Relaxed structures from a DFT study of these cases:
- an O vacancy with added 2 H near the interface of amorphous HfO2 on amorphous InGa3Zn2O8
- an O vacancy near the interface of amorphous HfO2 on amorphous InGa3Zn2O8

They can include metastable forms and reference structures, such as a clean host or a free molecule. Learned potentials proposed many of the starting structures, and made any amorphous part.

A periodic cell (Ga30H2Hf40In10O159Zn20, charge +4), relaxed in r2SCAN:
261
Lattice="11 0 0 0 11 0 0 0 25.96" pbc="T T T"
O 6.336 8.371 0.016
Ga 0.881 4.817 0.213
O 0.602 1.298 0.361
Ga 1.83 9.323 0.547
O 4.318 10.969 0.648
O 4.545 5.711 0.727
O 0.501 8.068 0.865
O 3.472 8.434 0.891
Zn 4.766 1.877 0.966
O 10.295 5.821 0.97
In 9.717 2.414 1.067
O 7.68 9.931 1.344
Zn 7.261 0.817 1.721
O 1.865 5.499 1.68
O 7.205 5.849 1.699
Zn 7.111 7.937 1.761
In 9.841 9.78 1.806
O 1.092 10.362 1.928
Ga 1.412 1.289 2.099
O 6.248 2.587 2.138
Zn 5.738 4.55 2.084
Ga 4.527 9.752 2.071
O 3.172 2.016 2.156
Ga 0.558 6.759 2.284
O 8.995 7.776 2.321
O 9.328 0.819 2.438
O 0.603 3.036 2.359
In 3.509 6.749 2.448
O 8.896 3.701 2.538
Ga 8.927 5.589 2.524
Zn 2.652 3.827 2.687
O 5.271 8.066 2.831
O 5.812 0.054 2.972
O 1.761 7.857 3.148
O 4.269 4.87 3.364
O 3.401 10.157 3.477
Zn 7.594 2.821 3.646
O 10.616 5.796 3.565
Zn 4.08 1.008 3.676
Ga 1.552 9.669 3.712
Ga 0.191 4.059 3.88
O 1.192 0.754 4.037
O 10.326 9.612 3.956
O 8.204 6.028 4.282
In 10.103 0.771 4.471
In 9.066 7.94 4.489
Ga 6.767 10.638 4.476
O 1.927 4.242 4.557
Ga 5.471 7.868 4.689
O 7.116 8.875 4.697
O 3.5 6.889 4.843
O 8.037 0.98 4.908
O 10.241 2.945 4.993
O 6.64 3.525 5.114
Ga 3.494 5.043 5.147
O 3.71 1.966 5.241
Ga 7.236 5.172 5.541
O 1.659 9.351 5.572
O 5.902 6.406 5.684
O 5.902 0.244 5.982
In 1.916 1.248 5.985
Ga 2.773 8.025 6.076
Zn 5.075 2.896 6.153
O 4.59 8.687 6.319
O 10.815 0.327 6.52
O 9.745 7.912 6.454
Zn 0.038 9.321 6.63
Ga 7.491 1.143 6.741
Ga 10.435 3.377 6.761
O 4.089 4.521 6.825
Ga 4.748 10.377 7.084
O 10.551 5.135 7.211
O 1.049 2.641 7.291
O 7.955 5.171 7.27
O 3.064 0.061 7.377
Zn 5.649 7.212 7.37
O 6.311 2.325 7.571
O 9.084 2.308 7.558
Ga 9.159 6.581 7.577
O 2.027 7.425 7.648
O 8.316 10.776 7.781
Ga 9.961 0.616 8.188
Zn 0.971 5.829 8.174
O 7.4 7.611 8.198
O 0.418 9.851 8.612
O 5.773 10.379 8.621
In 7.705 3.615 8.682
Ga 4.201 4.673 8.747
Ga 7.461 9.396 8.756
O 4.546 6.665 8.861
Ga 2.216 10.381 8.866
Zn 1.75 2.664 8.995
Zn 5.472 1.576 9.144
O 3.78 2.86 9.105
O 10.214 6.828 9.187
Ga 2.846 7.404 9.368
O 2.378 5.468 9.526
O 3.465 9.188 9.518
O 6.006 4.613 9.556
Ga 10.794 8.648 9.91
O 1.963 0.8 9.965
O 9.92 1.024 10.034
O 9.017 9.226 9.988
O 7.151 2.101 10.086
In 6.324 6.609 10.114
O 6.473 8.784 10.442
O 8.864 4.089 10.53
Ga 4.913 9.907 10.532
Ga 9.588 5.803 10.645
O 1.369 7.845 10.556
O 4.865 0.74 10.725
O 1.196 3.189 10.75
Ga 8.263 0.889 10.893
Zn 0.515 0.451 11.135
In 3.344 2.094 11.142
O 8.158 6.75 11.225
Ga 1.89 4.897 11.367
Ga 8.092 8.591 11.447
H 7.603 10.606 11.467
O 3.59 4.131 11.623
Zn 7.239 3.434 11.653
O 0.005 5.343 11.671
O 0.047 9.612 11.791
O 5.307 6.627 11.934
In 10.37 3.103 12.017
O 4.574 9.496 12.304
O 8.241 1.865 12.517
Ga 1.136 8.091 12.451
Ga 4.86 5.005 12.557
O 2.091 6.38 12.765
O 2.961 1.118 12.901
O 0.113 1.301 12.877
O 6.1 3.77 13.12
Zn 5.664 8.136 13.105
O 7.641 8.643 13.216
O 1.255 3.764 13.337
O 10.615 7.451 13.4
Zn 10.337 10.505 13.374
Zn 3.423 10.32 13.516
O 9.615 4.168 13.734
H 7.869 9.444 13.742
Hf 0.19 5.501 13.829
O 2.158 8.713 13.959
Hf 7.271 1.151 14.221
Hf 1.785 2.069 14.166
O 4.219 5.31 14.295
O 8.71 10.801 14.47
Hf 3.117 6.961 14.621
O 4.927 7.941 14.868
O 5.556 1.939 15.039
Zn 9.627 7.846 14.99
O 0.098 10.351 15.13
O 6.125 10.54 15.23
Hf 5.213 3.886 15.277
O 1.593 5.757 15.29
O 2.935 10.935 15.339
O 8.435 2.196 15.411
O 3.069 2.97 15.501
O 10.018 5.914 15.596
Hf 8.839 4.244 15.693
O 6.971 4.969 15.654
O 0.627 1.819 15.821
O 8.07 8.106 16.048
Hf 9.89 0.787 16.061
Hf 1.566 9.476 16.119
Hf 4.64 0.554 16.347
Hf 6.154 8.751 16.339
O 2.654 7.701 16.538
O 10.894 8.069 16.703
O 10.971 4.029 16.946
Hf 0.641 6.152 17.057
Hf 1.826 2.974 17.195
O 5.213 3.998 17.25
O 4.633 9.726 17.379
O 5.457 7.173 17.543
O 9.845 10.389 17.529
O 5.992 1.125 17.745
O 8.404 4.288 17.663
O 9.568 1.838 17.829
O 3.471 1.748 17.858
Hf 6.736 5.536 17.879
Hf 8.986 8.511 17.879
O 2.011 10.151 17.874
O 2.147 4.837 17.99
O 7.227 9.544 18.073
Hf 3.635 8.04 18.386
O 1.019 1.777 18.676
O 8.153 6.803 18.677
Hf 10.043 3.637 18.821
Hf 5.235 2.759 18.895
O 10.72 5.733 18.86
O 1.657 7.499 18.978
Hf 10.164 0.476 19.223
Hf 6.545 0.011 19.406
Hf 2.651 0.47 19.361
O 6.098 4.671 19.545
O 3.844 6.401 19.643
O 10.11 8.373 19.577
O 6.953 2.071 19.865
Hf 1.782 5.6 19.915
O 4.639 0.919 20.034
O 3.423 9.398 19.981
O 8.826 4.499 20.196
O 0.793 10.718 20.198
O 8.473 10.781 20.151
O 0.708 3.915 20.308
Hf 9.454 6.437 20.438
O 9.833 2.096 20.453
O 4.112 3.417 20.452
Hf 0.908 8.72 20.534
O 6.215 9.782 21.039
O 2.334 1.583 21.153
Hf 4.748 5.293 21.205
Hf 7.647 3.274 21.314
O 0.407 6.734 21.273
O 8.081 7.654 21.326
Hf 0.536 2.321 21.527
O 2.684 5.581 21.741
Hf 4.399 9.023 21.843
Hf 8.19 9.592 21.849
Hf 4.172 1.987 22.033
O 6.632 4.874 22.045
O 5.322 7.165 22
O 10.327 9.409 21.983
O 2.311 8.403 22.085
O 9.136 5.631 22.425
O 6.197 2.146 22.514
O 4.182 10.932 22.509
O 4.229 3.971 22.916
Hf 7.264 6.639 22.941
O 8.684 2.8 22.983
O 0.465 3.481 23.137
Hf 1.646 6.745 23.085
O 0.436 0.929 23.226
O 7.292 8.661 23.534
O 8.722 10.749 23.511
Hf 10.728 10.138 23.782
Hf 9.641 4.377 23.92
O 3.174 1.697 24.029
O 0.385 8.181 24.008
O 4.315 8.895 24
Hf 7.082 2.164 24.393
O 3.127 6.348 24.409
O 0.338 5.77 24.53
O 5.827 5.951 24.474
Hf 3.924 10.833 24.543
O 6.071 0.275 24.637
Hf 1.263 2.171 24.656
O 8.544 6.431 24.707
Hf 4.138 4.466 24.818
O 1.917 10.263 24.943
Hf 7.524 9.96 25.134
O 8.059 3.83 25.161
Hf 4.66 7.438 25.34
O 5.425 2.98 25.399
Hf 10.21 7.322 25.406
O 10.688 3.478 25.538
O 2.341 3.798 25.493
O 9.613 9.385 25.529
Zn 7.205 5.416 25.806
O 8.158 1.176 25.91

A periodic cell (Ga30H2Hf40In10O159Zn20, charge +2), relaxed in r2SCAN:
261
Lattice="11 0 0 0 11 0 0 0 25.96" pbc="T T T"
O 6.301 8.396 0.002
Ga 0.87 4.851 0.2
O 0.625 1.325 0.363
Ga 1.822 9.355 0.541
O 4.523 5.737 0.727
O 4.293 10.982 0.66
O 0.54 8.057 0.822
O 3.457 8.452 0.909
Zn 4.775 1.884 0.973
O 10.277 5.836 0.955
In 9.733 2.431 1.072
O 7.705 9.953 1.329
Zn 7.285 0.842 1.716
O 1.835 5.511 1.688
O 7.186 5.859 1.711
Zn 7.093 7.963 1.773
In 9.798 9.808 1.818
O 1.048 10.365 1.929
Ga 1.408 1.29 2.107
O 6.223 2.609 2.137
Zn 5.715 4.565 2.063
Ga 4.512 9.761 2.084
O 3.164 2.017 2.167
Ga 0.51 6.779 2.275
O 9.046 7.777 2.331
O 0.598 3.028 2.362
In 3.472 6.76 2.446
O 9.346 0.853 2.458
O 8.912 3.716 2.546
Ga 8.906 5.602 2.514
Zn 2.627 3.831 2.675
O 5.243 8.061 2.848
O 5.784 0.042 2.986
O 1.713 7.853 3.172
O 4.243 4.877 3.361
O 3.36 10.155 3.473
Zn 7.56 2.863 3.599
O 10.596 5.794 3.566
Zn 4.066 1.005 3.676
Ga 1.522 9.666 3.715
Ga 0.162 4.058 3.863
O 10.323 9.628 3.995
O 1.183 0.75 4.056
O 8.182 6.032 4.288
In 10.095 0.784 4.474
In 9.076 7.929 4.478
Ga 6.765 10.619 4.458
O 1.896 4.223 4.564
Ga 5.472 7.839 4.687
O 7.114 8.855 4.708
O 8.04 0.936 4.937
O 3.476 6.87 4.855
O 10.229 2.939 4.998
O 6.639 3.506 5.115
Ga 3.459 5.022 5.13
O 3.712 1.915 5.277
Ga 7.226 5.155 5.536
O 1.661 9.36 5.594
O 5.891 6.387 5.706
O 5.904 0.215 5.984
In 1.918 1.214 5.997
Zn 5.079 2.879 6.146
Ga 2.761 8.015 6.073
O 4.577 8.669 6.309
O 9.753 7.889 6.456
O 10.811 0.314 6.554
Zn 0.021 9.32 6.62
Ga 7.468 1.108 6.744
Ga 10.441 3.362 6.756
O 4.06 4.498 6.816
Ga 4.744 10.36 7.061
O 10.578 5.119 7.196
O 1.048 2.619 7.298
O 7.985 5.123 7.255
O 3.072 0.028 7.43
Zn 5.666 7.231 7.376
O 6.315 2.294 7.582
O 9.087 2.301 7.567
Ga 9.167 6.545 7.561
O 2.039 7.414 7.669
O 8.301 10.757 7.812
Ga 9.933 0.629 8.19
Zn 0.995 5.807 8.16
O 7.435 7.557 8.191
O 0.434 9.781 8.628
O 5.774 10.199 8.584
In 7.702 3.592 8.681
Ga 4.186 4.667 8.712
Ga 7.51 9.327 8.76
O 4.543 6.682 8.855
Ga 2.208 10.345 8.901
Zn 1.761 2.629 8.991
O 3.745 2.879 9.149
Zn 5.402 1.71 9.189
O 10.233 6.766 9.18
Ga 2.847 7.377 9.389
O 5.982 4.614 9.493
O 2.403 5.45 9.542
O 3.414 9.16 9.673
Ga 10.796 8.565 9.886
O 1.901 0.766 9.98
O 9.859 0.989 10.034
O 9.036 9.134 10.012
O 7.122 2.165 10.139
In 6.286 6.569 10.14
Ga 4.992 9.887 10.368
O 8.945 4.011 10.533
O 6.49 8.706 10.453
Ga 9.623 5.74 10.641
O 1.347 7.777 10.576
O 4.808 0.684 10.681
O 1.262 3.155 10.767
Ga 8.179 0.858 10.874
Zn 0.423 0.349 11.109
In 3.273 2.004 11.207
O 8.145 6.631 11.185
H 7.458 10.543 11.177
Ga 1.942 4.859 11.374
Ga 8.126 8.481 11.476
Zn 7.304 3.378 11.71
O 3.623 4.052 11.688
O 0.052 5.293 11.673
O 5.168 6.737 11.937
O 0.032 9.564 11.864
In 10.434 3.125 11.987
O 4.87 9.675 12.409
Ga 1.107 8.021 12.452
O 8.029 1.647 12.592
Ga 4.806 5.08 12.557
H 5.397 10.474 12.552
O 10.963 1.275 12.785
O 2.123 6.302 12.793
O 2.858 0.912 12.926
O 6.294 4.134 13.06
Zn 5.901 8.052 13.22
O 7.775 8.589 13.222
O 1.289 3.644 13.383
O 10.589 7.36 13.361
Zn 10.348 10.428 13.479
Zn 3.386 10.18 13.637
O 9.692 4.133 13.767
Hf 0.274 5.464 13.858
O 2.18 8.637 13.9
Hf 1.58 1.854 14.154
Hf 7.372 0.994 14.391
O 4.287 5.286 14.374
Zn 9.046 7.662 14.521
Hf 3.189 6.974 14.689
O 8.922 10.767 14.763
O 5.663 2.1 14.864
O 4.97 7.989 14.886
O 0.56 10.82 15.013
Hf 5.682 4.09 15.144
O 1.673 5.726 15.344
O 6.061 10.638 15.274
O 8.459 2.224 15.494
O 3.021 2.427 15.53
O 3.251 10.571 15.528
O 7.283 5.149 15.631
O 10.091 5.976 15.56
O 0.428 2.187 15.8
Hf 9.098 4.208 15.815
O 7.996 8.022 16.059
Hf 9.978 0.88 16.165
Hf 4.53 0.968 16.21
Hf 1.53 9.506 16.237
Hf 6.166 8.899 16.445
O 2.728 7.766 16.558
O 10.981 8.112 16.675
O 10.94 4.144 17.038
O 5.37 4.029 17.104
Hf 0.68 6.211 17.079
Hf 1.824 3.013 17.182
O 5.489 7.227 17.532
O 10.218 10.4 17.507
O 5.954 1.244 17.629
O 8.424 4.295 17.719
Hf 9.143 8.531 17.744
O 9.513 1.825 17.93
O 3.492 1.897 17.926
Hf 6.832 5.646 17.862
O 7.499 9.739 17.895
O 4.917 9.774 17.883
O 2.13 10.162 17.926
O 2.178 4.869 17.993
Hf 3.684 8.109 18.449
O 1.039 1.822 18.589
O 8.244 6.893 18.642
Hf 5.282 2.865 18.849
Hf 10.051 3.661 18.91
O 10.744 5.794 18.89
O 1.663 7.544 18.956
Hf 10.086 0.426 19.301
Hf 6.425 10.985 19.251
Hf 2.679 0.541 19.382
O 6.089 4.788 19.477
O 10.147 8.483 19.533
O 3.847 6.485 19.674
O 6.931 2.112 19.813
Hf 1.786 5.654 19.924
O 4.642 0.96 20.011
O 3.266 9.444 20.086
O 8.366 10.823 20.131
O 8.847 4.552 20.25
O 0.796 10.815 20.216
O 0.723 3.939 20.309
Hf 9.475 6.522 20.45
O 9.861 2.105 20.482
O 4.179 3.465 20.451
Hf 0.977 8.794 20.526
O 6.145 9.767 20.935
O 2.365 1.653 21.153
Hf 4.743 5.344 21.213
Hf 7.627 3.278 21.309
O 0.42 6.815 21.251
O 8.056 7.699 21.3
Hf 0.556 2.34 21.554
O 2.659 5.607 21.744
Hf 8.113 9.638 21.823
Hf 4.376 9.06 21.875
O 10.277 9.487 21.929
Hf 4.214 2.038 22.037
O 6.646 4.911 22.009
O 5.306 7.198 22.022
O 2.293 8.448 22.146
O 9.162 5.732 22.449
O 6.233 2.156 22.507
O 4.218 10.98 22.519
O 4.247 3.999 22.915
Hf 7.257 6.684 22.947
O 8.709 2.843 22.957
O 0.481 3.518 23.138
Hf 1.637 6.771 23.09
O 0.434 0.958 23.227
O 7.234 8.707 23.501
O 8.682 10.776 23.493
Hf 10.674 10.169 23.745
Hf 9.646 4.42 23.903
O 3.177 1.734 24.027
O 0.324 8.21 23.957
O 4.293 8.934 24.012
Hf 7.112 2.203 24.412
O 3.113 6.372 24.403
O 0.327 5.804 24.527
O 5.811 5.973 24.467
Hf 3.926 10.871 24.558
O 6.071 0.316 24.678
Hf 1.27 2.197 24.667
O 8.509 6.52 24.72
Hf 4.146 4.49 24.81
O 1.926 10.292 24.942
O 8.042 3.911 25.104
Hf 7.506 9.976 25.159
Hf 4.651 7.466 25.349
O 5.429 3.007 25.405
Hf 10.198 7.367 25.399
O 10.68 3.502 25.526
O 2.337 3.829 25.492
O 9.611 9.419 25.509
Zn 7.201 5.478 25.812
O 8.207 1.254 25.883

A periodic cell (Ga30H2Hf40In10O159Zn20, charge +4), relaxed in r2SCAN:
261
Lattice="11 0 0 0 11 0 0 0 25.96" pbc="T T T"
Ga 0.908 4.903 0.166
O 0.68 1.44 0.446
Ga 1.884 9.396 0.563
O 4.597 5.732 0.749
O 4.465 10.947 0.651
Zn 4.938 1.85 0.936
O 10.357 5.885 0.942
O 0.506 8.178 0.875
O 3.508 8.463 0.909
In 9.745 2.445 1.038
O 7.809 9.927 1.321
O 1.919 5.636 1.603
O 7.284 5.857 1.73
Zn 7.401 0.81 1.78
Zn 7.189 7.963 1.776
In 9.886 9.775 1.868
Zn 5.798 4.57 2.026
O 1.143 10.415 1.955
Ga 1.513 1.347 2.146
O 3.295 2.002 2.066
Ga 4.636 9.79 2.114
O 6.28 2.638 2.206
Zn 2.79 3.886 2.229
Ga 0.579 6.842 2.275
In 3.57 6.821 2.445
O 9.115 7.761 2.417
O 9.457 0.855 2.45
O 0.924 3.182 2.534
O 8.991 3.706 2.534
Ga 9.008 5.593 2.56
O 5.384 8.108 2.836
O 5.918 0.065 3.032
O 1.808 7.887 3.196
O 4.208 4.801 3.301
O 3.477 10.234 3.485
Zn 4.235 1.114 3.626
O 10.714 5.82 3.565
Zn 7.629 2.934 3.654
Ga 1.647 9.718 3.708
O 1.252 0.782 4.041
Ga 0.443 4.185 4.018
O 10.364 9.641 4.068
O 8.305 5.991 4.36
In 10.16 0.82 4.476
In 9.138 7.918 4.566
Ga 6.829 10.666 4.564
O 3.781 6.929 4.739
Ga 5.616 7.843 4.7
O 7.205 8.906 4.796
O 8.094 1.034 4.917
O 10.426 3.005 5.034
O 3.788 2.167 5.134
Ga 3.681 5.028 5.085
O 1.857 4.713 5.182
O 6.88 3.511 5.324
O 1.76 9.375 5.574
Ga 7.422 5.21 5.728
O 6.067 6.436 5.805
In 2.05 1.318 5.888
Ga 2.922 8.047 5.923
O 5.921 0.359 6.042
Zn 5.185 2.873 6.217
O 4.689 8.761 6.338
O 10.911 0.313 6.524
Zn 0.084 9.277 6.544
O 9.809 7.829 6.574
Ga 7.499 1.377 6.694
Ga 10.553 3.383 6.812
O 4.168 4.485 6.834
Zn 1.734 5.2 7.138
O 1.242 2.704 7.236
Ga 4.799 10.44 7.15
O 3.102 0.138 7.319
O 2.216 7.146 7.349
Zn 5.75 7.347 7.427
O 9.127 2.405 7.529
O 10.817 5.055 7.498
O 8.127 5.335 7.489
O 8.269 10.868 7.641
O 6.387 2.41 7.761
Ga 9.621 6.453 7.778
Ga 9.927 0.668 8.03
O 0.525 9.502 8.554
O 7.073 7.968 8.662
Ga 2.212 10.237 8.668
In 7.845 3.671 8.813
Ga 4.372 4.517 8.762
O 4.659 6.515 8.816
Ga 7.373 9.745 8.797
O 5.664 10.569 8.832
Zn 2.017 2.302 8.874
O 2.529 5.157 9.134
Ga 2.931 7.169 9.07
O 3.518 9.049 9.233
O 3.935 2.732 9.28
Zn 5.577 1.579 9.445
O 9.928 7.045 9.579
O 10.102 0.942 9.782
O 6.105 4.561 9.754
O 2.117 0.554 9.909
Ga 0.15 8.366 9.951
In 6.233 6.667 10.243
O 7.407 2.07 10.303
O 1.689 7.429 10.442
O 8.326 9.99 10.405
O 1.116 2.899 10.544
Ga 4.511 9.903 10.603
O 8.797 4.356 10.735
Ga 1.774 4.657 10.743
Ga 8.56 0.778 10.98
Zn 0.544 0.411 11.053
O 4.751 0.666 11.153
Ga 9.518 6.101 11.292
O 5.932 8.893 11.341
In 3.114 1.964 11.359
Zn 7.078 3.669 11.534
O 0.221 5.198 11.53
O 7.883 7.021 11.47
O 0.344 9.331 11.623
O 3.22 4.012 11.738
Ga 7.745 8.837 11.714
O 4.887 6.448 11.824
H 6.162 0.617 11.905
In 10.352 3.142 11.873
O 3.42 9.205 12.107
Ga 1.814 8.139 12.246
O 9.898 1.027 12.301
O 7.004 0.534 12.454
O 1.877 0.868 12.698
Ga 4.491 4.904 12.654
Zn 4.998 8.069 12.861
O 5.89 3.688 12.96
O 2.15 6.48 13.018
O 10.127 6.895 12.976
Zn 10.366 10.132 13.171
O 8.623 9.184 13.303
O 0.923 3.392 13.393
O 9.467 4.238 13.505
Zn 2.902 10.352 13.549
Hf 0.364 5.368 13.718
H 8.212 9.795 14
O 1.843 8.663 14.266
Hf 6.541 0.94 14.404
Hf 1.112 1.719 14.475
O 4.257 5.187 14.485
Zn 9.011 7.227 14.521
O 4.92 7.913 14.732
Hf 3.099 6.909 14.845
O 10.991 10.747 14.912
O 4.89 1.92 15.096
O 7.491 2.552 15.113
O 8.014 10.802 15.111
O 10.244 2.202 15.239
Hf 5.692 3.866 15.155
O 5.43 10.434 15.225
O 2.57 0.082 15.257
O 1.623 5.609 15.342
Hf 8.995 3.973 15.524
O 7.207 5.158 15.538
O 10.098 5.75 15.462
O 2.17 2.643 15.781
O 7.996 7.958 15.94
Hf 9.449 0.641 16.14
Hf 1.261 9.504 16.195
Hf 6.141 8.772 16.307
Hf 4.184 0.468 16.565
O 2.602 7.838 16.622
O 10.855 7.98 16.633
Hf 0.544 6.062 16.999
O 10.993 3.94 17.058
O 5.359 4.006 17.109
O 5.452 7.199 17.415
O 10.351 10.313 17.42
O 8.423 4.222 17.539
O 5.884 1.147 17.609
Hf 1.832 3.133 17.608
Hf 6.812 5.561 17.717
Hf 9.082 8.437 17.74
O 4.85 9.732 17.682
O 2.375 10.371 17.665
O 7.48 9.702 17.81
O 9.266 1.672 17.869
O 3.457 1.898 18.042
O 2.192 5.091 17.978
Hf 3.639 8.095 18.431
O 0.86 1.657 18.589
O 8.197 6.824 18.578
Hf 5.313 2.825 18.816
Hf 9.912 3.558 18.787
O 10.7 5.763 18.852
O 1.646 7.658 19.052
Hf 10.174 0.397 19.226
Hf 6.516 0.009 19.252
O 6.105 4.758 19.415
Hf 2.707 0.443 19.465
O 10.077 8.436 19.522
O 3.847 6.492 19.647
O 6.977 2.084 19.78
Hf 1.75 5.722 19.916
O 4.688 0.929 20.029
O 3.394 9.48 20.02
O 0.839 3.854 20.075
O 8.429 10.788 20.091
O 8.822 4.5 20.17
O 0.846 10.691 20.167
O 9.882 2.07 20.436
O 4.206 3.437 20.424
Hf 9.423 6.46 20.406
Hf 0.863 8.732 20.615
O 6.186 9.765 20.91
O 2.358 1.633 21.146
Hf 4.759 5.328 21.146
Hf 7.631 3.265 21.307
O 0.366 6.745 21.277
O 8.054 7.677 21.279
Hf 0.569 2.401 21.506
O 2.662 5.587 21.711
Hf 8.122 9.623 21.805
Hf 4.414 9.049 21.855
O 10.276 9.448 21.945
Hf 4.242 2.03 22.02
O 6.641 4.901 21.969
O 5.317 7.181 22.01
O 2.338 8.41 22.08
O 9.125 5.666 22.392
O 6.255 2.151 22.489
O 4.229 10.969 22.511
O 8.74 2.843 22.94
O 4.267 3.998 22.887
Hf 7.261 6.668 22.925
O 0.526 3.551 23.1
Hf 1.707 6.753 23.091
O 0.445 0.986 23.228
O 7.26 8.695 23.485
O 8.694 10.795 23.464
Hf 10.682 10.191 23.738
Hf 9.671 4.436 23.887
O 3.226 1.753 24.027
O 0.438 8.252 23.974
O 4.316 8.931 24.011
Hf 7.176 2.183 24.39
O 3.17 6.354 24.402
O 0.365 5.824 24.487
O 5.861 5.958 24.475
O 6.13 0.317 24.634
Hf 3.991 10.879 24.556
Hf 1.319 2.199 24.67
O 8.588 6.511 24.679
Hf 4.215 4.478 24.777
O 1.984 10.386 24.994
O 8.097 3.905 25.101
Hf 7.546 9.961 25.152
O 5.507 3.006 25.386
Hf 10.257 7.394 25.374
Hf 4.702 7.472 25.354
O 9.634 9.418 25.446
O 10.732 3.532 25.513
O 2.396 3.841 25.535
Zn 7.287 5.496 25.819
O 8.236 1.256 25.904
O 6.369 8.375 25.952
